Relaxed structures: Sn2CN2O

In Sn2CN2O, one O atom in 8 was replaced by P, Cl or Br. All runs used one cell of 48 atoms, in which the atoms and the lattice relaxed.

Sn2CN2O (Pccn), relaxed in r2SCAN:
{"group": "Pccn", "cell": {"a": 5.461, "b": 13.508, "c": 5.561}, "sites": [["C", "4a", 0, 0, 0], ["N", "8e", 0.1229, 0.0666, 0.0871], ["O", "4c", 0.25, 0.25, 0.2502], ["Sn", "8e", 0.0476, 0.1505, 0.4649]]}

Sn2CN2O (Pccn), relaxed in PBEsol:
{"group": "Pccn", "cell": {"a": 5.233, "b": 13.56, "c": 5.536}, "sites": [["C", "4a", 0, 0, 0], ["N", "8e", 0.1281, 0.0649, 0.0968], ["O", "4c", 0.25, 0.25, 0.247], ["Sn", "8e", 0.0355, 0.1514, 0.4645]]}

Sn2CN2O (Pccn), relaxed in HSE06:
{"group": "Pccn", "cell": {"a": 5.518, "b": 13.557, "c": 5.603}, "sites": [["C", "4a", 0, 0, 0], ["N", "8e", 0.1221, 0.067, 0.0808], ["O", "4c", 0.25, 0.25, 0.2454], ["Sn", "8e", 0.0523, 0.1504, 0.457]]}

P substituting for O in Sn2CN2O (Pccn), 1 in 8, relaxed in r2SCAN:
48
Lattice="-5.3503 -0.0734 -5.7601 5.4455 0.0404 -5.8478 -0.1489 -13.737 -0.0409" pbc="T T T"
Sn 0.184 -8.9 -11.295
O -1.278 -3.515 -10.15
N 0.598 -7.874 -9.267
N 1.926 -12.885 -9.203
Sn -0.06 -2.146 -9.083
Sn -2.461 -4.72 -8.896
C -2.574 -13.742 -8.778
C -0.085 -6.943 -8.829
C 2.634 -13.698 -8.657
Sn 0.257 -11.544 -8.668
N -0.738 -6.025 -8.386
Sn 2.85 -4.862 -8.444
Sn -2.993 -8.986 -8.344
Sn 2.43 -8.795 -8.336
N -1.704 -0.892 -8.267
O 1.39 -10.328 -7.371
O -1.327 -3.492 -7.419
O 3.881 -3.58 -7.085
N 0.611 -12.771 -6.332
N -3.471 -7.995 -6.346
N 1.955 -7.824 -6.303
Sn -2.356 -1.971 -6.31
N -4.819 -12.972 -6.242
Sn -0.269 -4.901 -6.185
Sn 3.005 -1.941 -6.108
C -2.711 -7.077 -5.982
Sn 5.078 -4.765 -5.862
C -0.101 -13.604 -5.832
Sn 2.357 -11.521 -5.767
C 2.635 -6.911 -5.811
Sn -3.104 -11.681 -5.709
C -5.278 -0.17 -5.732
N -1.942 -6.221 -5.645
Sn 0.128 -8.828 -5.438
N 4.897 -1.026 -5.362
N 3.289 -6.013 -5.333
N -0.699 -0.722 -5.285
O -4.196 -10.428 -4.427
O 1.213 -10.34 -4.444
P -1.455 -3.491 -4.347
N 2.054 -12.808 -3.467
N 0.57 -7.823 -3.445
Sn -0.141 -1.642 -3.284
Sn 0.244 -11.646 -2.904
C -0.117 -6.965 -2.87
N -0.774 -6.142 -2.276
N -1.92 -0.835 -2.23
O 1.271 -10.41 -1.573

P substituting for O in Sn2CN2O (Pccn), 1 in 8, relaxed in PBEsol:
48
Lattice="-5.0543 0.0053 -5.6658 5.1487 0.0529 -5.7569 -0.0552 -13.7731 0.0686" pbc="T T T"
Sn 0.184 -8.924 -11.083
O 1.292 -10.27 -9.863
N 0.626 -7.735 -9.058
N 1.892 -12.829 -9.036
Sn 0.054 -2.091 -8.872
C -0.055 -6.833 -8.571
C 2.59 -13.658 -8.461
Sn 0.198 -11.58 -8.277
Sn 2.368 -8.881 -8.195
Sn 2.626 -4.908 -8.219
N -1.58 -0.706 -8.174
Sn -2.68 -8.998 -8.13
N -0.73 -5.929 -8.084
O -1.228 -3.328 -7.398
O 3.83 -3.475 -7.113
O -3.807 -10.373 -6.967
O 1.319 -10.294 -7.031
Sn -2.432 -1.883 -6.385
N -4.373 -12.898 -6.159
N 0.648 -12.825 -6.226
N -3.264 -7.861 -6.174
N 1.854 -7.729 -6.165
Sn -0.217 -4.771 -6.055
Sn 2.845 -1.993 -5.968
C -0.056 -13.668 -5.689
C -2.405 -7.1 -5.695
C 2.561 -6.846 -5.675
C -4.941 -0.038 -5.693
Sn 2.353 -11.573 -5.438
Sn -2.718 -11.629 -5.332
Sn 0.129 -8.886 -5.272
N -1.489 -6.437 -5.254
N 4.663 -0.93 -5.258
N 3.258 -5.952 -5.2
N -0.738 -0.743 -5.236
P -1.828 -3.505 -4.417
O 3.937 -3.391 -4.423
O 1.257 -10.319 -4.143
N 1.858 -12.874 -3.44
N 0.681 -7.796 -3.319
Sn 2.694 -4.655 -3.254
Sn -0.23 -1.916 -3.278
C 2.647 -13.673 -2.955
C 0.03 -6.921 -2.74
Sn 0.17 -11.677 -2.561
N -1.782 -0.76 -2.2
N -0.598 -6.056 -2.148
Sn -0.099 -4.795 -0.153

P substituting for O in Sn2CN2O (Pccn), 1 in 8, relaxed in HSE06:
48
Lattice="-5.3901 -0.1054 -5.8369 5.6599 0.0444 -6.0871 -0.1968 -13.8198 -0.073" pbc="T T T"
Sn 0.31 -8.882 -11.512
O -1.071 -3.603 -10.31
N 0.738 -7.976 -9.498
N 2.087 -12.969 -9.414
Sn 0.122 -2.11 -9.419
Sn 0.409 -11.591 -9.064
C 0.043 -7.035 -9.072
Sn -2.275 -4.728 -9.003
C -2.324 -0.091 -8.971
C 2.844 -13.761 -8.934
N -0.609 -6.124 -8.658
Sn 3.067 -4.937 -8.617
Sn 2.561 -8.793 -8.472
N -1.596 -0.997 -8.527
Sn -2.988 -9.033 -8.39
O 1.522 -10.433 -7.704
O -1.24 -3.587 -7.479
O 4.082 -3.618 -7.285
Sn -2.227 -1.962 -6.576
N 0.609 -12.875 -6.481
Sn 3.247 -1.862 -6.474
N -3.522 -8.137 -6.407
N 2.075 -7.926 -6.447
N -4.879 -13.129 -6.291
Sn 2.369 -11.576 -6.078
C -2.848 -7.116 -6.148
Sn -0.386 -4.931 -6.059
C -0.076 -13.741 -6.033
C 2.757 -6.973 -6.025
N -2.194 -6.145 -5.954
Sn 5.214 -4.762 -5.957
Sn -3.211 -11.745 -5.922
C -5.272 -0.252 -5.783
N 3.412 -6.05 -5.635
N 5.154 -1.093 -5.599
Sn 0.215 -8.784 -5.524
N -0.608 -0.823 -5.49
O 1.233 -10.441 -4.714
O -4.333 -10.557 -4.613
P -1.718 -3.436 -4.395
N 2.149 -12.942 -3.614
N 0.63 -7.926 -3.513
Sn -0.164 -1.697 -3.458
Sn 0.349 -11.706 -3.196
C -0.05 -7.007 -3.009
N -0.683 -6.122 -2.517
N -1.825 -0.812 -2.288
O 1.335 -10.555 -1.771

Cl substituting for O in Sn2CN2O (Pccn), 1 in 8, spin-polarized, relaxed in r2SCAN:
48
Lattice="-5.651 0.0123 -5.8345 5.4194 -0.018 -5.6184 0.039 -13.6486 -0.0047" pbc="T T T"
C -0.165 -13.532 -11.327
Sn 0.054 -8.919 -11.162
O -1.564 -3.284 -9.993
N 0.151 -7.474 -9.442
N 2.021 -12.688 -8.986
C -0.536 -6.709 -8.819
Sn -0.412 -1.981 -8.844
Sn 0.231 -11.648 -8.202
N -2.234 -0.833 -8.194
N -1.185 -5.882 -8.148
O -4.141 -10.32 -7.32
O 1.412 -10.199 -7.175
O -1.714 -3.391 -7.171
N -3.628 -7.773 -6.426
N 0.588 -12.679 -6.193
N -4.924 -12.64 -6.246
Sn -0.609 -4.904 -6.216
Sn -2.749 -1.823 -6.212
N 2.277 -7.788 -5.886
C -0.125 -13.624 -5.82
C -2.93 -6.987 -5.82
Sn -3.1 -11.536 -5.719
Sn 3.047 -2.008 -5.707
Sn 0.42 -8.864 -5.574
Sn 2.46 -11.672 -5.456
C 2.761 -6.738 -5.521
N -0.867 -0.891 -5.455
N -2.224 -6.198 -5.188
N 3.279 -5.669 -5.182
N 4.775 -0.774 -4.965
O -3.988 -10.077 -4.431
O 1.357 -10.276 -4.304
Cl -2.149 -3.428 -4.004
N 2.095 -12.754 -3.41
N 0.733 -7.774 -3.302
Sn 2.827 -4.6 -3.106
Sn -2.816 -6.159 -2.974
C 2.781 -13.619 -2.895
Sn -2.656 -9.301 -2.908
Sn -0.366 -1.966 -2.884
C -2.671 -13.493 -2.821
C 0.049 -6.922 -2.765
Sn 0.288 -11.547 -2.672
Sn 2.515 -8.919 -2.669
N -0.687 -6.069 -2.262
N -1.98 -0.647 -2.249
O -1.066 -3.111 -1.248
Sn -0.224 -4.762 -0.302

Cl substituting for O in Sn2CN2O (Pccn), 1 in 8, spin-polarized, relaxed in PBEsol:
48
Lattice="-5.4086 0.019 -5.7771 5.1878 -0.0164 -5.5638 0.0433 -13.7161 0.0051" pbc="T T T"
C -0.138 -13.602 -11.227
Sn 0.005 -8.998 -11.087
O -1.474 -3.294 -9.919
N 0.159 -7.466 -9.408
N 1.921 -12.761 -8.959
C -0.551 -6.725 -8.761
Sn -0.347 -1.99 -8.719
Sn 2.437 -6.183 -8.493
Sn -2.919 -8.996 -8.406
Sn 0.155 -11.657 -8.154
N -1.199 -5.917 -8.059
N -2.123 -0.798 -8.038
O -3.974 -10.357 -7.184
O -1.612 -3.373 -7.13
O 1.343 -10.263 -7.05
N -3.45 -7.84 -6.381
N -4.632 -12.759 -6.252
N 0.576 -12.775 -6.171
Sn -0.512 -4.911 -6.163
Sn -2.698 -1.849 -6.121
N 2.105 -7.774 -5.933
C -2.767 -7.044 -5.758
C -0.118 -13.702 -5.726
Sn 2.875 -2.01 -5.706
Sn -2.872 -11.592 -5.585
C 2.584 -6.733 -5.504
Sn 2.406 -11.702 -5.419
Sn 0.306 -8.915 -5.434
N -0.852 -0.892 -5.288
N -2.07 -6.251 -5.111
N 3.087 -5.667 -5.125
N 4.531 -0.736 -4.881
O -3.858 -10.153 -4.314
O 1.315 -10.327 -4.215
Cl -2.004 -3.503 -3.987
N 1.977 -12.84 -3.411
N 0.754 -7.806 -3.309
Sn 2.627 -4.581 -3.086
Sn -0.244 -1.959 -2.918
C 2.659 -13.681 -2.844
C -2.554 -13.567 -2.816
Sn -2.514 -9.288 -2.812
C 0.093 -6.953 -2.723
Sn 0.215 -11.618 -2.587
N -0.62 -6.106 -2.177
N -1.882 -0.655 -2.226
O -0.959 -3.102 -1.263
Sn -0.153 -4.737 -0.252

Cl substituting for O in Sn2CN2O (Pccn), 1 in 8, spin-polarized, relaxed in HSE06:
48
Lattice="-5.899 0.0506 -6.0291 5.4867 -0.0376 -5.6405 0.1109 -13.6711 0.0166" pbc="T T T"
C -0.279 -13.486 -11.476
Sn -0.014 -8.856 -11.232
O -1.79 -3.204 -10.188
N 0.086 -7.366 -9.61
Sn -0.649 -1.858 -9.107
C -0.623 -6.618 -8.997
N 2.133 -12.67 -8.944
N -2.518 -0.806 -8.387
N -1.305 -5.817 -8.336
Sn 0.283 -11.755 -8.231
O -4.215 -10.311 -7.559
O 1.415 -10.214 -7.296
O -1.995 -3.401 -7.307
N -3.782 -7.724 -6.595
Sn -0.807 -4.831 -6.381
Sn -2.928 -1.793 -6.358
N -5.108 -12.55 -6.3
N 0.566 -12.713 -6.22
Sn -3.26 -11.456 -5.955
C -3.06 -6.975 -5.966
N 2.333 -7.809 -5.895
C -0.276 -0.005 -5.947
Sn 3.108 -2.025 -5.756
Sn 0.511 -8.941 -5.668
N -0.991 -0.931 -5.684
C 2.825 -6.759 -5.558
Sn 2.478 -11.81 -5.462
N -2.339 -6.227 -5.315
N 3.358 -5.695 -5.235
N 4.826 -0.774 -5.002
O -4.064 -10.012 -4.6
O 1.411 -10.351 -4.378
Cl -2.383 -3.421 -4.084
N 2.113 -12.836 -3.425
N 0.729 -7.855 -3.238
Sn -2.867 -6.248 -3.066
Sn 2.92 -4.606 -3.117
Sn -2.717 -9.384 -3.047
Sn -0.511 -2.041 -3.006
C 2.805 -13.678 -2.885
C -2.628 -13.482 -2.819
C 0.027 -6.983 -2.784
Sn 0.392 -11.485 -2.73
Sn 2.589 -8.825 -2.618
N -0.73 -6.106 -2.36
N -2.001 -0.642 -2.323
O -1.118 -3.128 -1.302
Sn -0.255 -4.82 -0.447

Br substituting for O in Sn2CN2O (Pccn), 1 in 8, spin-polarized, relaxed in r2SCAN:
48
Lattice="-5.4277 0.0281 -5.6229 5.7347 -0.0706 -5.9106 0.1276 -13.6758 -0.0528" pbc="T T T"
O -1.121 -3.611 -10.001
N 1.016 -7.754 -9.325
N 2.334 -12.749 -9.203
Sn 0.118 -2.287 -8.957
Sn -2.225 -4.981 -8.886
C 0.339 -6.891 -8.794
C -2.201 -0.185 -8.821
C 3.017 -13.612 -8.682
Sn 0.536 -11.658 -8.559
Sn 2.781 -9.027 -8.606
N -0.328 -6.018 -8.253
N -1.54 -0.997 -8.145
O 1.512 -10.194 -7.415
O 4.003 -3.784 -7.11
O -0.861 -3.437 -7.144
N 1.041 -12.749 -6.49
N 2.331 -7.916 -6.256
Sn 0.16 -5.051 -6.258
N -3.207 -7.78 -6.176
Sn 3.164 -2.103 -6.208
Sn -2.035 -1.986 -6.199
Sn 5.338 -4.882 -5.96
C 0.318 -13.495 -5.856
N -5.008 -12.646 -5.834
Sn 0.495 -9.02 -5.848
C -2.473 -6.838 -5.832
C 2.982 -7.04 -5.723
C 5.566 -0.143 -5.742
Sn -3.126 -11.606 -5.597
Sn 2.758 -11.637 -5.534
N -1.748 -5.927 -5.507
Sn -5.106 -8.753 -5.45
N 5.067 -1.229 -5.433
N 3.654 -6.158 -5.198
N -0.536 -0.563 -5.146
O 1.338 -10.442 -4.49
O -4.018 -10.175 -4.319
N 2.66 -13.138 -3.887
Br -0.107 -3.407 -3.836
N 0.685 -7.812 -3.297
Sn -0.025 -11.088 -2.952
Sn -2.285 -4.791 -2.93
Sn 0.043 -0.504 -2.902
C -0.062 -7.005 -2.761
Sn 2.515 -8.796 -2.575
N -0.826 -6.224 -2.2
N -2.105 -0.726 -2.235
O 1.346 -10.278 -1.578

Br substituting for O in Sn2CN2O (Pccn), 1 in 8, spin-polarized, relaxed in PBEsol:
48
Lattice="-5.1635 0.025 -5.5174 5.511 -0.0827 -5.8534 0.1319 -13.7828 -0.0701" pbc="T T T"
C 0.239 -0.159 -11.227
O 1.675 -10.332 -10.038
N 1.089 -7.795 -9.25
N 2.237 -12.844 -9.115
Sn 0.249 -2.344 -8.848
C 0.418 -6.952 -8.67
Sn -2.099 -4.997 -8.693
C -2.034 -0.22 -8.722
C 2.887 -13.729 -8.564
Sn 0.469 -11.676 -8.467
Sn 2.768 -9.086 -8.393
N -0.237 -6.094 -8.077
N -1.387 -1.037 -8.029
N 3.464 -0.823 -7.99
O 1.482 -10.29 -7.238
O 3.792 -3.872 -7.076
O -0.826 -3.535 -7.084
N 0.978 -12.814 -6.431
N 2.185 -7.925 -6.267
N -3.044 -7.814 -6.147
Sn 0.279 -5.082 -6.134
Sn 3.004 -2.201 -6.093
Sn -1.979 -2.045 -6.118
Sn 5.181 -4.947 -5.961
C 0.282 -13.584 -5.789
N -4.711 -12.776 -5.816
Sn 0.391 -9.062 -5.671
C 2.878 -7.094 -5.687
C -2.328 -6.882 -5.744
Sn 2.696 -11.675 -5.535
Sn -2.861 -11.682 -5.404
Sn -4.895 -8.849 -5.39
N 4.942 -1.285 -5.374
N -1.617 -5.973 -5.347
N 3.578 -6.262 -5.118
N -0.56 -0.565 -5.051
O 1.341 -10.489 -4.357
O 4.137 -3.674 -4.384
N 2.56 -13.278 -3.92
Br -0.061 -3.376 -3.783
N 0.698 -7.873 -3.396
Sn -2.251 -4.839 -2.998
Sn -0.049 -11.236 -2.862
C -0.034 -7.065 -2.819
Sn 0.107 -0.515 -2.836
Sn 2.494 -8.938 -2.613
N -0.778 -6.283 -2.224
O 1.299 -10.336 -1.514
